Relaxed structures: P63/mmc PtSb(10-10) on P63/mmc Hf(0001)

3 cells of PtSb(10-10) on 8 of Hf(0001), with [0001] along [1-100]; the film is strained by +2.0% and −0.1% in the plane and −1.0% along its normal. The learned potential PET-MAD placed the film on the substrate, for up to three pairs of terminations. DFT then relaxed up to 6 Å on each side of the interface, with the rest of the substrate held and the rest of the film rigid, and the same atoms of each slab alone.

The strained slab of P63/mmc PtSb(10-10) alone (24 Pt and 24 Sb atoms), relaxed in r2SCAN+rVV10:
48
Lattice="0 5.5126 0 -12.7309 0 0 0 0 25.92" pbc="T T F"
Sb -11.151 4.869 6.599
Sb -6.908 4.869 6.599
Sb -2.664 4.869 6.599
Pt -9.029 0.729 7.752
Pt -4.785 0.729 7.752
Pt -0.541 0.729 7.752
Pt -9.03 3.497 7.753
Pt -4.786 3.497 7.753
Pt -0.543 3.497 7.753
Sb -11.151 2.113 8.725
Sb -6.908 2.113 8.725
Sb -2.664 2.113 8.725
Sb -9.028 4.871 10.067
Sb -4.785 4.87 10.067
Sb -0.541 4.871 10.067
Pt -11.151 0.741 11.19
Pt -6.907 0.741 11.19
Pt -2.663 0.741 11.19
Pt -11.15 3.489 11.188
Pt -6.907 3.489 11.188
Pt -2.663 3.489 11.188
Sb -9.028 2.116 12.345
Sb -4.785 2.116 12.345
Sb -0.541 2.116 12.345
Sb -11.15 4.872 13.576
Sb -6.906 4.872 13.576
Sb -2.663 4.872 13.576
Pt -9.03 0.733 14.73
Pt -4.786 0.733 14.73
Pt -0.542 0.733 14.73
Pt -9.028 3.498 14.726
Pt -4.784 3.498 14.726
Pt -0.54 3.498 14.726
Sb -11.15 2.114 15.857
Sb -6.906 2.114 15.857
Sb -2.663 2.114 15.857
Sb -9.028 4.869 17.178
Sb -4.785 4.869 17.178
Sb -0.541 4.869 17.178
Pt -11.155 0.74 18.178
Pt -6.911 0.74 18.178
Pt -2.667 0.74 18.178
Pt -11.15 3.482 18.18
Pt -6.906 3.482 18.18
Pt -2.663 3.482 18.18
Sb -9.027 2.114 19.35
Sb -4.784 2.114 19.35
Sb -0.54 2.114 19.35
